Relaxed structures from a DFT study of one Mo atom on free-standing pristine monolayer 1T-HfSe2

They can include metastable forms and reference structures, such as a clean host or a free molecule. Learned potentials proposed many of the starting structures, and made any amorphous part.

A slab (Hf16MoSe32, net moment 2 μB), relaxed in r2SCAN+rVV10:
49
Lattice="15.019 0 0 -7.5095 13.0068 0 0 0 17" pbc="T T F"
Se 4.707 2.72 6.599
Se 8.43 2.72 6.599
Se 6.57 5.944 6.6
Se 6.569 12.465 6.582
Se 0.89 2.695 6.695
Se 12.249 2.696 6.696
Se -0.94 5.973 6.699
Se 2.798 5.972 6.67
Se 10.34 5.972 6.672
Se -2.809 9.208 6.7
Se 0.928 9.209 6.699
Se 4.682 9.262 6.696
Se 8.457 9.263 6.698
Se -4.731 12.433 6.696
Se -0.941 12.447 6.671
Se 2.852 12.433 6.696
Hf 2.855 1.654 8.09
Hf 10.278 1.65 8.089
Hf 6.567 8.078 8.091
Hf 6.569 1.606 8.206
Hf 0.924 4.865 8.234
Hf 4.67 4.889 8.206
Hf 8.466 4.892 8.207
Hf 12.21 4.858 8.235
Hf -4.706 8.151 8.236
Hf 2.824 8.152 8.235
Hf -2.841 11.385 8.235
Hf 0.955 11.379 8.234
Hf 14.08 1.499 8.314
Hf -0.945 8.13 8.29
Hf 4.804 11.447 8.315
Hf 8.334 11.447 8.315
Se 6.569 3.794 9.728
Se 4.692 0.573 9.757
Se 8.448 0.574 9.756
Se -0.94 3.761 9.802
Se 2.84 3.78 9.756
Se 10.299 3.78 9.757
Se -2.835 7.037 9.802
Se 0.955 7.035 9.801
Se 4.718 7.032 9.757
Se 8.42 7.031 9.758
Se -4.723 10.315 9.804
Se -0.939 10.319 9.801
Se 2.842 10.314 9.802
Se 1.115 0.646 9.898
Se 12.024 0.645 9.898
Se 6.569 10.093 9.899
Mo 6.57 12.466 10.418

A slab (Hf16MoSe32, net moment 2 μB), relaxed in r2SCAN+rVV10:
49
Lattice="15.019 0 0 -7.5095 13.0068 0 0 0 17" pbc="T T F"
Se -0.95 5.957 6.55
Se 2.824 5.957 6.55
Se 8.446 9.142 6.534
Se 0.937 9.225 6.55
Se -4.633 12.502 6.533
Se 6.506 12.502 6.533
Se 0.937 2.711 6.567
Se 4.728 2.728 6.558
Se 8.446 2.711 6.592
Se 12.164 2.728 6.558
Se 6.572 5.922 6.559
Se 10.32 5.922 6.558
Se -2.819 9.214 6.567
Se 4.692 9.214 6.567
Se -0.907 12.489 6.558
Se 2.781 12.489 6.558
Hf -6.573 11.382 7.974
Hf 2.869 1.649 8.062
Hf 14.024 1.649 8.062
Hf -2.803 4.887 8.142
Hf 0.937 4.885 8.106
Hf 4.676 4.887 8.142
Hf -0.936 8.127 8.106
Hf 2.809 8.128 8.106
Hf 6.577 8.072 8.063
Hf 10.315 8.072 8.062
Hf -2.772 11.419 8.062
Hf 0.937 11.364 8.142
Hf 4.646 11.42 8.062
Hf 6.582 1.635 8.172
Hf 10.31 1.634 8.172
Hf 8.446 4.864 8.172
Se 4.675 0.534 9.676
Se 8.446 0.537 9.714
Se 12.217 0.534 9.676
Se 0.937 0.691 9.73
Se -0.933 3.797 9.676
Se 2.807 3.797 9.676
Se 6.563 3.798 9.714
Se 10.329 3.798 9.714
Se 0.937 7.046 9.666
Se -2.813 7.052 9.676
Se 4.686 7.052 9.676
Se 8.446 7.065 9.676
Se -4.568 10.224 9.731
Se 6.441 10.224 9.731
Se -0.942 10.291 9.676
Se 2.816 10.29 9.676
Mo 8.446 11.382 10.467

A slab (Hf16MoSe32, net moment 2 μB), relaxed in r2SCAN+rVV10:
49
Lattice="15.019 0 0 -7.5095 13.0068 0 0 0 17" pbc="T T F"
Se 0.936 2.666 6.582
Se 6.584 5.927 6.596
Se 10.307 5.927 6.597
Se 8.446 9.151 6.597
Se 4.655 2.632 6.696
Se 8.446 2.646 6.672
Se 12.237 2.634 6.696
Se -0.894 5.904 6.695
Se 2.766 5.904 6.695
Se -2.802 9.18 6.672
Se 0.936 9.182 6.703
Se 4.673 9.18 6.672
Se -0.93 12.415 6.703
Se 2.804 12.416 6.703
Se -4.684 12.469 6.695
Se 6.559 12.47 6.696
Hf 4.734 4.859 8.086
Hf 12.156 4.862 8.088
Hf 8.446 11.286 8.089
Hf 6.55 1.583 8.237
Hf 10.348 1.583 8.237
Hf 8.445 4.812 8.204
Hf -4.674 8.099 8.204
Hf -0.927 8.068 8.236
Hf 2.804 8.07 8.237
Hf 6.549 8.097 8.204
Hf -2.828 11.358 8.237
Hf 4.703 11.359 8.237
Hf -0.827 1.648 8.314
Hf 2.702 1.648 8.315
Hf 0.937 4.704 8.315
Hf 0.937 11.338 8.297
Se 8.445 7.002 9.725
Se 4.662 0.515 9.804
Se 8.446 0.52 9.805
Se 12.228 0.515 9.804
Se 6.567 3.781 9.755
Se 10.323 3.782 9.756
Se -2.845 6.987 9.756
Se 0.936 6.969 9.804
Se 4.717 6.985 9.755
Se -4.722 10.238 9.756
Se -0.959 10.243 9.804
Se 2.833 10.243 9.805
Se 6.596 10.238 9.756
Se 0.936 0.294 9.897
Se -1.117 3.852 9.896
Se 2.992 3.853 9.896
Mo 0.938 2.667 10.418

A slab (Hf16MoSe32), relaxed in r2SCAN+rVV10:
49
Lattice="15.019 0 0 -7.5095 13.0068 0 0 0 17" pbc="T T F"
Se -4.52 12.579 6.293
Se 2.639 12.579 6.293
Se -2.821 9.213 6.448
Se 0.94 9.213 6.447
Se -0.941 12.54 6.407
Se 0.91 2.739 6.486
Se 12.227 2.739 6.487
Se 4.697 2.806 6.493
Se 8.441 2.807 6.493
Se -0.941 5.923 6.503
Se 2.807 5.953 6.511
Se 10.331 5.954 6.512
Se 4.727 9.107 6.523
Se 8.411 9.107 6.523
Se 6.569 6.144 6.682
Se 6.569 12.396 6.721
Hf -6.257 11.343 7.75
Hf 4.376 11.343 7.751
Hf 2.826 1.663 7.987
Hf 6.569 1.715 8.029
Hf 10.312 1.663 7.986
Hf -0.94 8.126 7.96
Hf -2.741 11.43 7.969
Hf 0.861 11.43 7.969
Hf -0.941 1.706 8.104
Hf 0.956 4.889 8.087
Hf 12.182 4.889 8.087
Hf 4.725 4.975 8.096
Hf 8.412 4.975 8.096
Hf -4.665 8.123 8.056
Hf 2.784 8.123 8.056
Hf 6.569 8.494 8.439
Mo 6.569 11.693 9.36
Se 0.963 0.466 9.539
Se 12.175 0.467 9.539
Se 4.695 0.558 9.547
Se 8.442 0.557 9.547
Se -0.941 10.311 9.542
Se -4.645 10.352 9.54
Se 2.762 10.352 9.54
Se 2.814 3.767 9.616
Se 6.568 3.805 9.644
Se 10.323 3.767 9.616
Se -2.781 7.072 9.601
Se 0.899 7.071 9.601
Se -0.941 3.801 9.666
Se 4.598 7.086 9.687
Se 8.54 7.087 9.687
Se 6.568 9.782 10.707

A slab (Hf16MoSe32, net moment 2 μB), relaxed in r2SCAN+rVV10:
49
Lattice="15.019 0 0 -7.5095 13.0068 0 0 0 17" pbc="T T F"
Se 10.055 6.108 6.359
Se 8.283 2.774 6.57
Se 12.157 2.798 6.553
Se -2.716 9.207 6.627
Se 8.36 9.156 6.643
Se 2.892 12.416 6.598
Se 1.022 9.146 6.723
Se -0.88 12.462 6.686
Se 6.441 5.978 6.806
Se 4.695 9.123 6.784
Se 6.719 12.34 6.778
Se -4.602 12.569 6.823
Se 4.512 2.671 6.949
Se -0.698 5.795 6.865
Se 2.715 5.809 7.035
Se 0.444 2.309 7.729
Hf 11.913 5.205 7.705
Hf 10.118 1.634 7.919
Hf -4.722 8.256 8.12
Hf 8.32 4.939 8.21
Hf -2.704 11.333 8.232
Hf 1.017 11.335 8.225
Hf 4.817 11.416 8.202
Hf 6.479 1.609 8.259
Hf -0.879 8.087 8.262
Hf -6.36 11.284 8.257
Hf 2.871 8.138 8.406
Hf 6.582 8.222 8.385
Hf 4.636 4.862 8.502
Hf 2.753 1.455 8.707
Hf 13.158 2.641 8.946
Hf 0.92 4.801 8.863
Mo 14.484 0.235 9.183
Se 10.547 3.812 9.517
Se -2.88 6.951 9.597
Se 8.552 0.591 9.71
Se 8.523 7.036 9.774
Se -4.462 10.121 9.824
Se -0.845 10.276 9.8
Se 2.855 10.343 9.84
Se 12.034 0.526 9.876
Se 6.711 3.759 9.871
Se 6.633 10.415 9.93
Se 4.914 0.415 9.959
Se 4.734 7.083 9.978
Se 0.904 7.172 10.012
Se 2.953 3.717 10.181
Se -5.951 12.956 10.447
Se -0.857 4.191 10.641

A slab (Hf16MoSe32, net moment 2 μB), relaxed in r2SCAN+rVV10:
49
Lattice="15.019 0 0 -7.5095 13.0068 0 0 0 17" pbc="T T F"
Se 6.03 12.093 6.182
Se 2.497 12.64 7.028
Se 4.716 8.859 7.101
Se 8.364 2.78 7.336
Se 12.212 2.882 7.285
Se 0.911 9.181 7.268
Se -1.052 12.494 7.342
Se 0.953 2.725 7.401
Se 4.661 2.695 7.427
Se 2.813 5.865 7.356
Se 6.59 5.906 7.379
Se -0.92 5.986 7.423
Se 10.307 5.99 7.431
Se -2.814 9.209 7.467
Se 8.605 9.263 7.509
Se -4.785 12.392 7.557
Hf 4.429 11.254 8.148
Mo 6.7 12.482 8.404
Hf 10.321 1.643 8.737
Hf 6.601 8.122 8.848
Hf 2.84 8.17 8.805
Hf 0.973 11.374 8.774
Hf -0.906 8.138 8.936
Hf 2.809 1.622 9.01
Hf 6.58 1.648 8.959
Hf -0.999 2.1 8.97
Hf 4.717 4.885 8.973
Hf 8.468 4.884 8.994
Hf -2.843 4.971 8.986
Hf 1.024 4.982 8.992
Hf -2.678 11.395 8.998
Hf -4.643 8.073 9.071
Hf -6.182 11.145 9.389
Se 12.275 0.336 10.005
Se 6.383 10.473 10.132
Se 2.857 10.338 10.253
Se 0.778 0.533 10.413
Se 8.54 0.54 10.384
Se 4.719 7.113 10.445
Se 10.33 3.72 10.461
Se 6.556 3.776 10.534
Se 8.395 7.037 10.54
Se 1.018 7.11 10.489
Se -0.82 10.339 10.485
Se 4.709 0.548 10.554
Se 2.817 3.807 10.554
Se -2.717 7.043 10.587
Se -0.949 3.992 10.661
Se -4.386 10.101 10.818

A slab (Hf16MoSe32, net moment 2 μB), relaxed in r2SCAN+rVV10:
49
Lattice="15.019 0 0 -7.5095 13.0068 0 0 0 17" pbc="T T F"
Se 3.077 6.103 6.364
Se 0.979 2.797 6.561
Se 4.853 2.774 6.572
Se 0.834 9.207 6.626
Se 4.777 9.152 6.641
Se -4.772 12.418 6.598
Se -2.904 9.147 6.72
Se -1.002 12.463 6.685
Se 6.694 5.977 6.806
Se 8.441 9.121 6.781
Se 6.419 12.338 6.775
Se 2.72 12.57 6.82
Se 8.625 2.672 6.948
Se -1.183 5.798 6.86
Se 10.422 5.809 7.033
Se 12.697 2.308 7.734
Hf 1.219 5.205 7.716
Hf 3.02 1.633 7.924
Hf 2.839 8.256 8.119
Hf 4.817 4.939 8.213
Hf -2.899 11.335 8.223
Hf 0.822 11.333 8.231
Hf 8.322 11.413 8.199
Hf 6.659 1.61 8.259
Hf -1.004 8.088 8.259
Hf 4.476 11.283 8.251
Hf 10.266 8.137 8.403
Hf 6.555 8.222 8.385
Hf 8.503 4.862 8.501
Hf 10.386 1.454 8.705
Hf 12.221 4.801 8.857
Hf -0.019 2.635 8.953
Mo 13.676 0.227 9.181
Se 2.591 3.809 9.523
Se 0.997 6.956 9.601
Se 4.587 0.589 9.711
Se 4.613 7.037 9.775
Se 2.58 10.122 9.822
Se -4.736 10.342 9.838
Se -1.036 10.277 9.799
Se 1.105 0.519 9.88
Se 6.428 3.759 9.872
Se 6.504 10.417 9.927
Se 8.225 0.415 9.958
Se 8.404 7.084 9.976
Se -2.786 7.172 10.009
Se 10.187 3.718 10.178
Se 4.071 12.953 10.443
Se -1.016 4.204 10.636

A slab (Hf16MoSe32, net moment 2 μB), relaxed in r2SCAN+rVV10:
49
Lattice="15.019 0 0 -7.5095 13.0068 0 0 0 17" pbc="T T F"
Se 6.689 12.068 6.167
Se 8.506 8.587 6.411
Se 4.685 9.018 6.635
Se -2.797 9.256 6.814
Se 0.939 9.25 6.809
Se 2.786 12.617 6.773
Se -1.024 12.539 6.929
Se 8.412 2.658 7.043
Se 6.531 5.732 6.953
Se 10.338 5.743 6.96
Se 2.739 5.809 7.05
Se -0.914 5.91 7.059
Se -4.871 12.794 7.112
Se 4.521 2.649 7.235
Se 12.371 2.769 7.299
Se 0.685 2.515 7.497
Hf 8.6 10.809 7.607
Hf 4.91 11.399 7.866
Hf 6.562 7.992 8.237
Hf 10.367 8.016 8.318
Hf 2.861 8.202 8.344
Hf -0.936 8.176 8.392
Hf 1.013 11.397 8.369
Mo 15.014 0.001 8.501
Hf 10.314 1.629 8.522
Hf -2.81 11.381 8.48
Hf 6.492 1.612 8.632
Hf 8.44 4.833 8.609
Hf 4.644 4.807 8.657
Hf -2.864 4.994 8.684
Hf 0.942 5.018 8.766
Hf 2.595 1.609 9.136
Hf -1.096 2.2 9.395
Se 6.819 10.493 9.505
Se -4.866 10.24 9.702
Se 2.984 10.36 9.767
Se 12.376 0.214 9.889
Se 8.419 7.1 9.943
Se 4.765 7.2 9.952
Se -2.834 7.267 10.041
Se 0.974 7.278 10.049
Se -0.907 10.351 9.958
Se 8.529 0.47 10.073
Se 4.718 0.392 10.229
Se 6.566 3.759 10.193
Se 10.302 3.754 10.187
Se 2.819 3.99 10.367
Se -1.002 4.422 10.59
Se 0.815 0.94 10.833

A slab (Hf16MoSe32, net moment 2 μB), relaxed in r2SCAN+rVV10:
49
Lattice="15.019 0 0 -7.5095 13.0068 0 0 0 17" pbc="T T F"
Se 8.296 2.748 6.498
Se 6.519 5.948 6.639
Se 4.592 2.686 6.735
Se 10.381 5.901 6.678
Se -2.743 9.184 6.738
Se 0.987 9.184 6.749
Se 8.475 9.228 6.703
Se -0.91 12.408 6.734
Se -0.865 5.89 6.779
Se 2.815 5.939 6.766
Se 4.727 9.252 6.773
Se -4.686 12.45 6.787
Se 2.946 12.412 6.811
Se 6.63 12.421 6.776
Se 0.861 2.591 6.869
Se 12.428 2.428 7.356
Hf 9.935 1.632 7.97
Hf 8.315 4.957 8.146
Hf 6.36 1.584 8.226
Hf -2.808 5.106 8.238
Hf -4.723 8.248 8.228
Hf 6.603 8.167 8.219
Hf 1.04 4.789 8.345
Hf 4.655 4.845 8.298
Hf -0.849 8.157 8.342
Hf 0.989 11.343 8.32
Hf -2.83 11.366 8.288
Hf 2.678 1.557 8.416
Hf 2.891 8.151 8.366
Hf -6.571 11.499 8.424
Hf 4.924 11.411 8.457
Mo -0.498 1.179 8.602
Se 8.47 0.589 9.775
Se 10.236 3.727 9.808
Se 6.622 3.762 9.763
Se 4.758 7.011 9.834
Se 8.502 6.967 9.766
Se 4.787 0.48 9.907
Hf 12.417 2.354 9.912
Se 2.891 3.789 9.943
Se -2.809 7.037 9.868
Se 0.988 7.04 9.868
Se 6.7 10.092 9.935
Se -4.591 10.202 9.899
Se -0.893 10.283 9.877
Se 2.842 10.303 9.885
Se 1.277 0.349 10.217
Se -0.721 3.929 10.165
Se 5.232 13 10.502

A slab (Hf16MoSe32, net moment 2 μB), relaxed in r2SCAN+rVV10:
49
Lattice="15.019 0 0 -7.5095 13.0068 0 0 0 17" pbc="T T F"
Se 12.022 2.798 6.294
Se 8.444 8.998 6.293
Se 10.267 5.916 6.409
Se -0.93 5.952 6.448
Se -2.809 9.209 6.448
Se 1.057 2.725 6.521
Se 8.368 2.659 6.496
Se 6.497 5.9 6.494
Se 2.827 5.964 6.512
Se 0.98 9.226 6.503
Se 4.662 9.215 6.487
Se 2.811 12.421 6.489
Se -4.611 12.542 6.523
Se -0.921 12.455 6.513
Se 4.543 2.611 6.684
Se 6.637 12.491 6.721
Hf -1.054 1.913 7.746
Hf -6.37 11.122 7.749
Hf 10.293 1.611 7.989
Hf 8.382 4.827 8.032
Hf 12.132 4.913 7.971
Hf 10.331 8.033 7.968
Hf -0.928 8.123 7.96
Hf 6.552 8.093 7.986
Hf 6.477 1.603 8.098
Hf 4.636 4.794 8.097
Hf 0.941 4.901 8.056
Hf 2.822 8.103 8.086
Hf 4.633 11.335 8.106
Hf -2.784 11.352 8.058
Hf 0.926 11.386 8.088
Hf 2.508 1.437 8.44
Mo 7.247 12.843 9.359
Se 12.264 0.596 9.538
Se -1.004 3.8 9.538
Se 10.317 3.783 9.55
Se -2.82 7.032 9.543
Se 8.444 7.028 9.548
Se -4.709 10.218 9.54
Se 6.658 10.305 9.538
Se 8.478 0.547 9.618
Se 6.568 3.781 9.647
Se 0.905 7.058 9.602
Se 4.723 7.051 9.616
Se -0.935 10.245 9.603
Se 4.711 0.432 9.689
Se 2.74 3.847 9.688
Se 2.817 10.285 9.667
Se 1.391 0.792 10.707

A slab (Hf16MoSe32, net moment 2 μB), relaxed in r2SCAN+rVV10:
49
Lattice="15.019 0 0 -7.5095 13.0068 0 0 0 17" pbc="T T F"
Se 6.276 12.761 6.168
Se 11.681 3.065 6.411
Se 2.633 12.546 6.636
Se -0.902 5.948 6.816
Se 4.8 9.104 6.775
Se 0.962 9.187 6.811
Se 2.828 5.844 6.932
Se 8.22 2.78 6.954
Se 6.499 5.948 7.044
Se 10.133 6.073 6.96
Se 1.126 2.384 7.114
Se -2.859 9.254 7.061
Se -1.118 12.466 7.052
Se 4.545 2.584 7.237
Se 8.573 9.32 7.298
Se -5.001 12.338 7.498
Hf 13.651 2.037 7.608
Hf 4.809 11.552 7.867
Hf 10.194 1.678 8.238
Hf 12.114 4.963 8.32
Hf 1.014 11.376 8.348
Hf -0.906 8.099 8.392
Hf 2.857 8.178 8.373
Hf 0.933 4.875 8.483
Hf 6.558 8.11 8.522
Mo 7.498 12.995 8.501
Hf 4.632 4.81 8.633
Hf 8.396 4.884 8.609
Hf 6.476 1.611 8.659
Hf -4.626 8.022 8.684
Hf -2.701 11.306 8.768
Hf 2.683 1.436 9.138
Hf -6.162 10.949 9.394
Se 12.488 0.652 9.504
Se -1.084 3.665 9.704
Se 2.945 10.404 9.769
Se 10.349 3.733 9.944
Se 6.365 10.604 9.89
Se 8.609 0.52 9.953
Se -2.643 6.912 10.042
Se 0.991 7.039 9.96
Se 4.663 7.143 10.074
Se -0.729 10.204 10.052
Se 6.529 3.799 10.194
Se 2.689 3.884 10.231
Se 8.392 7.037 10.187
Se 4.855 0.439 10.368
Se -4.191 9.92 10.591
Se 1.211 0.229 10.832

A slab (Hf16MoSe32, net moment 2 μB), relaxed in r2SCAN+rVV10:
49
Lattice="15.019 0 0 -7.5095 13.0068 0 0 0 17" pbc="T T F"
Se 14.134 0.113 6.183
Se 11.897 2.899 7.027
Se 1.262 2.869 7.098
Se 8.351 2.749 7.335
Se -0.92 6.003 7.266
Se 10.249 6.048 7.341
Se 2.681 12.369 7.291
Se 4.757 2.723 7.377
Se 2.904 6.016 7.354
Se 6.573 6.001 7.427
Se 0.931 9.187 7.423
Se 4.692 9.2 7.407
Se -0.966 12.468 7.43
Se -2.807 9.215 7.466
Se -4.652 12.307 7.508
Se 8.469 9.331 7.557
Hf -0.954 1.921 8.147
Mo 6.623 12.346 8.406
Hf 10.313 1.623 8.737
Hf 2.844 1.608 8.846
Hf 0.919 4.839 8.802
Hf -2.789 4.852 8.772
Hf -0.926 8.098 8.935
Hf 6.581 1.607 8.992
Hf 4.705 4.857 8.972
Hf 8.438 4.861 8.957
Hf 2.772 8.005 8.992
Hf 10.387 8.005 8.998
Hf 6.576 8.141 9.012
Hf 4.259 11.198 8.984
Hf 0.851 11.359 8.986
Hf -2.736 11.366 9.07
Hf -6.165 11.168 9.385
Se 12.423 0.587 10.008
Se 0.698 0.62 10.131
Se -0.948 3.741 10.251
Se 2.775 3.741 10.443
Se 10.378 3.717 10.382
Se 6.506 10.444 10.417
Se 4.679 0.594 10.538
Se 8.518 0.578 10.461
Se 6.585 3.818 10.532
Se -2.789 6.922 10.484
Se 0.925 6.945 10.488
Se 4.686 7.039 10.554
Se 8.457 7.03 10.554
Se -0.884 10.213 10.587
Se 2.638 10.206 10.665
Se -4.366 10.131 10.817

A slab (Hf16MoSe32, net moment 2 μB), relaxed in r2SCAN+rVV10:
49
Lattice="15.019 0 0 -7.5095 13.0068 0 0 0 17" pbc="T T F"
Se 6.099 12.19 6.291
Se 4.674 2.696 7.334
Se 4.752 9.135 7.313
Se 2.78 12.55 7.313
Se 8.426 2.737 7.401
Se 2.769 5.93 7.384
Se 6.587 5.925 7.401
Se 0.923 9.201 7.354
Se -0.987 12.434 7.384
Se 0.832 2.676 7.462
Se 12.2 2.765 7.463
Se 10.311 5.949 7.461
Se -0.954 5.955 7.454
Se -2.828 9.198 7.453
Se 8.497 9.18 7.464
Se -4.773 12.386 7.462
Mo 0.242 0.136 7.642
Hf 4.984 11.546 8.559
Hf 2.859 1.647 8.895
Hf 6.565 1.601 8.914
Hf 10.277 1.629 8.945
Hf 4.666 4.883 8.914
Hf 6.553 8.081 8.945
Hf 2.856 8.191 8.904
Hf 1.011 11.381 8.903
Hf -2.841 4.949 9.035
Hf 0.938 4.889 9.013
Hf 8.419 4.86 9.044
Hf -4.638 8.071 9.034
Hf -0.889 8.154 8.969
Hf -2.802 11.374 9.013
Hf 13.863 1.862 9.253
Hf 8.546 11.07 9.254
Se 0.854 0.491 10.28
Se 2.949 10.371 10.316
Se 12.103 0.439 10.478
Se 8.411 0.526 10.489
Se 4.678 0.561 10.513
Se 2.829 3.767 10.512
Se 6.511 3.755 10.499
Se 4.664 7.018 10.489
Se 0.994 7.081 10.506
Se -0.877 10.324 10.506
Se 6.434 10.258 10.479
Se 10.301 3.773 10.556
Se 8.42 7.03 10.556
Se -2.776 7.066 10.594
Se -0.951 3.985 10.709
Se -4.532 10.185 10.708

A slab (Hf16MoSe32, net moment 2 μB), relaxed in r2SCAN+rVV10:
49
Lattice="15.019 0 0 -7.5095 13.0068 0 0 0 17" pbc="T T F"
Mo 0.926 0.528 6.582
Se 0.925 2.901 7.1
Se -4.528 12.348 7.1
Se 6.381 12.348 7.103
Se 4.653 2.68 7.195
Se 8.436 2.674 7.196
Se 12.219 2.679 7.197
Se -0.926 5.963 7.243
Se 2.777 5.964 7.242
Se 6.54 5.959 7.196
Se 10.331 5.957 7.196
Se -2.803 9.213 7.242
Se 4.654 9.215 7.244
Se 8.435 9.232 7.197
Se -0.951 12.419 7.242
Se 2.803 12.42 7.244
Se 0.926 9.199 7.274
Hf -0.84 1.548 8.685
Hf 2.69 1.546 8.684
Hf 8.439 4.867 8.706
Hf -6.584 11.495 8.685
Hf 6.537 1.617 8.761
Hf 10.333 1.612 8.765
Hf 4.67 4.844 8.762
Hf 12.201 4.844 8.763
Hf -0.972 8.104 8.796
Hf 2.822 8.104 8.796
Hf 6.568 8.132 8.764
Hf 10.302 8.137 8.763
Hf 0.924 11.391 8.796
Hf 0.926 4.915 8.908
Hf -2.784 11.345 8.907
Hf 4.635 11.341 8.911
Se 8.435 0.548 10.328
Se 4.644 0.56 10.302
Se 12.227 0.561 10.304
Se -0.962 3.732 10.303
Se 2.813 3.732 10.302
Se 6.567 3.784 10.297
Se 10.303 3.786 10.299
Se -2.846 7.022 10.328
Se 4.697 7.021 10.328
Se 8.436 7.019 10.298
Se -4.752 10.298 10.303
Se 6.605 10.298 10.304
Se 0.927 0.528 10.418
Se 0.926 7.049 10.401
Se -0.937 10.275 10.401
Se 2.787 10.273 10.402

A slab (Hf16MoSe32, net moment 2 μB), relaxed in r2SCAN+rVV10:
49
Lattice="15.019 0 0 -7.5095 13.0068 0 0 0 17" pbc="T T F"
Se 1.125 2.803 6.293
Se 4.698 8.999 6.296
Se 2.877 5.923 6.412
Se -0.945 5.96 6.448
Se 4.775 2.665 6.499
Se 12.086 2.732 6.518
Se 6.648 5.907 6.498
Se 10.316 5.972 6.515
Se -2.857 9.23 6.508
Se 0.932 9.214 6.451
Se 8.478 9.222 6.491
Se -4.685 12.425 6.492
Se -0.955 12.462 6.516
Se 2.734 12.547 6.521
Se 8.6 2.617 6.686
Se 6.508 12.497 6.719
Hf -0.822 1.919 7.74
Hf 4.493 11.127 7.745
Hf 2.847 1.619 7.991
Hf 4.757 4.831 8.035
Hf 1.006 4.923 7.969
Hf 2.816 8.039 7.974
Hf -0.948 8.132 7.964
Hf 6.594 8.097 7.992
Hf 6.668 1.609 8.103
Hf 8.505 4.8 8.1
Hf -2.819 4.906 8.056
Hf 10.324 8.109 8.091
Hf -6.512 11.339 8.109
Hf -2.806 11.396 8.091
Hf 0.907 11.357 8.058
Hf 10.636 1.441 8.438
Mo 5.895 12.852 9.355
Se 0.878 0.604 9.537
Se -0.871 3.805 9.536
Se 0.942 7.036 9.546
Se 2.836 10.226 9.539
Se 6.485 10.312 9.542
Se 4.665 0.552 9.622
Se 2.826 3.789 9.551
Se 4.697 7.033 9.553
Se -2.782 7.062 9.605
Se 8.419 7.056 9.621
Se -0.939 10.25 9.605
Se 8.434 0.438 9.69
Se 6.575 3.787 9.651
Se 10.406 3.851 9.688
Se -4.693 10.293 9.67
Se 11.752 0.797 10.707

A slab (Hf16MoSe32, net moment 2 μB), relaxed in r2SCAN+rVV10:
49
Lattice="15.019 0 0 -7.5095 13.0068 0 0 0 17" pbc="T T F"
Se 6.465 12.066 6.168
Se 4.648 8.584 6.409
Se 8.47 9.016 6.633
Se -2.805 9.247 6.808
Se 0.932 9.252 6.812
Se -4.652 12.614 6.772
Se -0.841 12.535 6.928
Se 4.741 2.655 7.041
Se 2.815 5.739 6.957
Se 6.624 5.729 6.951
Se 10.414 5.806 7.049
Se -0.952 5.905 7.058
Se 3.006 12.791 7.111
Se 8.634 2.646 7.234
Se 0.782 2.764 7.298
Se 12.468 2.512 7.497
Hf 4.553 10.806 7.605
Hf 8.244 11.396 7.866
Hf 6.592 7.99 8.234
Hf 2.787 8.012 8.315
Hf -4.725 8.2 8.344
Hf -0.929 8.173 8.39
Hf -2.878 11.396 8.368
Hf 2.839 1.626 8.521
Hf 0.944 11.377 8.478
Mo 5.646 13.004 8.5
Hf 6.662 1.611 8.629
Hf 4.714 4.831 8.605
Hf 8.51 4.806 8.656
Hf 0.998 4.99 8.681
Hf -2.808 5.015 8.766
Hf 10.558 1.605 9.135
Hf -0.77 2.196 9.394
Se 6.334 10.49 9.503
Se 3.001 10.237 9.7
Se -4.848 10.357 9.766
Se 0.778 0.212 9.889
Se 4.735 7.096 9.94
Se 8.388 7.196 9.95
Se -2.839 7.275 10.049
Se 0.969 7.263 10.039
Se -0.958 10.347 9.957
Se 4.625 0.467 10.07
Se 8.434 0.389 10.227
Se 2.852 3.751 10.184
Se 6.587 3.756 10.191
Se 10.334 3.986 10.366
Se -0.863 4.418 10.589
Se 12.339 0.936 10.832

A slab (Hf16MoSe32, net moment 2 μB), relaxed in r2SCAN+rVV10:
49
Lattice="15.019 0 0 -7.5095 13.0068 0 0 0 17" pbc="T T F"
Se 6.499 11.946 6.546
Se 1.248 3.006 6.644
Se -2.84 9.203 6.846
Se -0.959 12.469 6.837
Se -5.001 12.622 6.84
Se 4.804 2.767 6.854
Se 8.464 9.06 6.865
Se 0.953 9.193 6.851
Se 2.846 12.53 6.945
Se 8.594 2.682 6.997
Se 10.427 5.829 7.009
Se -0.985 5.888 6.965
Se 6.637 5.914 6.954
Se 2.846 5.967 6.974
Se 4.702 9.178 6.963
Se 12.735 2.363 7.476
Mo 0.067 0.97 7.556
Hf 6.528 1.624 8.43
Hf 2.844 1.751 8.384
Hf -0.908 8.118 8.418
Hf 0.963 11.347 8.41
Hf 8.331 11.274 8.408
Hf -2.834 11.377 8.351
Hf 0.972 4.796 8.505
Hf 4.737 4.907 8.488
Hf 6.557 8.083 8.481
Hf 2.813 8.152 8.477
Hf 10.298 8.151 8.453
Hf 4.83 11.466 8.458
Hf 10.268 1.522 8.636
Hf 8.505 4.842 8.576
Hf -2.75 4.953 8.654
Hf 13.794 1.737 9.735
Se 1.061 0.473 9.949
Se 4.692 0.531 9.934
Se -4.684 10.29 9.948
Se -1.018 10.339 9.926
Se 0.929 7.109 9.993
Se 2.77 10.284 9.978
Se 8.382 0.462 10.053
Se 6.582 3.744 10.052
Se 10.386 3.742 10.121
Se 2.833 3.794 10.058
Se 4.715 7.03 10.058
Se 8.485 7.04 10.06
Se -2.776 7.112 10.069
Se 6.551 10.271 10.055
Se -0.817 4.161 10.44
Se 11.883 0.223 10.454
